Relaxed surfaces of SrAu11Ga (C2/m)

Miller indices refer to the conventional cell with roughly a = 5.5 Å, b = 13.3 Å, c = 7.3 Å, beta = 107.1°. A slab's termination, or an adsorbate's site, needn't be the most stable one. Unless it was free, the lattice is the bulk crystal's, which may come from another functional.

A (110) slab (22 Au, 2 Ga and 2 Sr atoms), relaxed in RPBE with the first 13 atoms held:
26
Lattice="7.2863 0 0 -0.7878 7.2568 0 0 0 24.1148" pbc="T T F"
Au 0.587 4.42 6.51
Au 5.204 5.585 6.525
Au 1.951 1.987 6.787
Sr 5.677 1.965 6.856
Au 2.618 6.748 6.919
Au -0.047 7.011 7.908
Au 3.375 4.189 8.169
Au 6.433 4.487 9.031
Ga 1.28 3.009 9.204
Au 4.529 6.637 9.204
Au 3.412 1.531 9.376
Au 6.433 1.82 10.099
Au 1.804 6 10.156
Au 6.477 6.549 11.334
Au 1.824 1.513 11.738
Sr 4.085 4.037 11.653
Au 0.4 4.056 11.703
Au 4.527 0.379 11.787
Au 6.589 2.014 13.414
Au 5.247 6.512 14.063
Ga -0.002 4.821 14.221
Au 1.374 0.184 14.3
Au 4.004 1.185 14.445
Au 1.906 2.998 14.361
Au 2.637 5.637 14.628
Au 4.8 3.825 14.722

A (110) slab with CO2H added as an adsorbate (22 Au, 1 C, 2 Ga, 1 H, 2 O and 2 Sr atoms), relaxed in RPBE with the first 13 atoms held:
30
Lattice="7.2863 0 0 -0.7878 7.2568 0 0 0 24.1148" pbc="T T F"
Au 4.754 3.817 6.845
Au 2.597 5.63 6.902
Au 1.316 0.169 7.136
Au 1.859 2.994 7.086
Au 3.957 1.173 7.222
Ga -0.038 4.811 7.402
Au 5.193 6.506 7.517
Au 6.565 2.024 8.143
Au 1.804 1.502 9.658
Au 4.529 0.383 9.907
Au 0.492 4.012 9.907
Sr 4.135 4.012 9.907
Au 6.466 6.521 10.156
Au 1.782 6.108 11.317
Au 6.526 1.751 11.499
Au 3.382 1.576 12.178
Ga 1.262 3.168 12.326
Au 6.194 4.377 12.513
Au 4.521 6.678 12.519
Au 3.405 4.188 13.272
Au -0.221 6.953 13.685
Au 2.467 6.789 14.486
Au 1.816 1.948 14.697
Au 0.749 4.47 14.805
Sr 5.616 2.011 14.919
Au 5.108 5.551 15.172
O 5.065 3.273 17.05
C 4.979 4.517 16.96
O 4.779 5.236 18.092
H 4.73 4.591 18.835

A (110) slab with CO2H added as an adsorbate (22 Au, 1 C, 2 Ga, 1 H, 2 O and 2 Sr atoms), relaxed in RPBE with the first 13 atoms held:
30
Lattice="7.2863 0 0 -0.7878 7.2568 0 0 0 24.1148" pbc="T T F"
Au 4.754 3.817 6.845
Au 2.597 5.63 6.902
Au 1.316 0.169 7.136
Au 1.859 2.994 7.086
Au 3.957 1.173 7.222
Ga -0.038 4.811 7.402
Au 5.193 6.506 7.517
Au 6.565 2.024 8.143
Au 1.804 1.502 9.658
Au 4.529 0.383 9.907
Au 0.492 4.012 9.907
Sr 4.135 4.012 9.907
Au 6.466 6.521 10.156
Au 1.786 6.099 11.311
Au 6.567 1.733 11.513
Au 3.367 1.592 12.166
Ga 1.274 3.245 12.319
Au 4.504 6.641 12.462
Au 6.151 4.315 12.562
Au 3.415 4.165 13.388
Au -0.168 6.991 13.53
Au 2.48 6.801 14.475
Au 1.836 1.968 14.669
Au 0.728 4.506 14.78
Sr 5.644 1.964 14.986
Au 5.13 5.67 15.081
O 5.271 3.073 17.064
O 5.097 5.332 17.316
C 5.153 4.136 17.742
H 5.091 4.033 18.846

A (110) slab (22 Au, 2 Ga and 2 Sr atoms), relaxed in RPBE with the first 13 atoms held:
26
Lattice="7.2863 0 0 -0.7878 7.2568 0 0 0 24.1148" pbc="T T F"
Au 4.754 3.817 6.845
Au 2.597 5.63 6.902
Au 1.316 0.169 7.136
Au 1.859 2.994 7.086
Au 3.957 1.173 7.222
Ga -0.038 4.811 7.402
Au 5.193 6.506 7.517
Au 6.565 2.024 8.143
Au 1.804 1.502 9.658
Au 4.529 0.383 9.907
Au 0.492 4.012 9.907
Sr 4.135 4.012 9.907
Au 6.466 6.521 10.156
Au 1.791 6.055 11.381
Au 6.635 1.709 11.545
Au 3.344 1.572 12.176
Ga 1.326 3.306 12.345
Au 4.481 6.622 12.44
Au 6.174 4.351 12.492
Au 3.446 4.142 13.555
Au -0.086 6.987 13.569
Au 1.906 1.968 14.71
Au 2.587 6.759 14.657
Sr 5.696 1.927 14.752
Au 0.595 4.449 14.946
Au 5.237 5.639 15.116
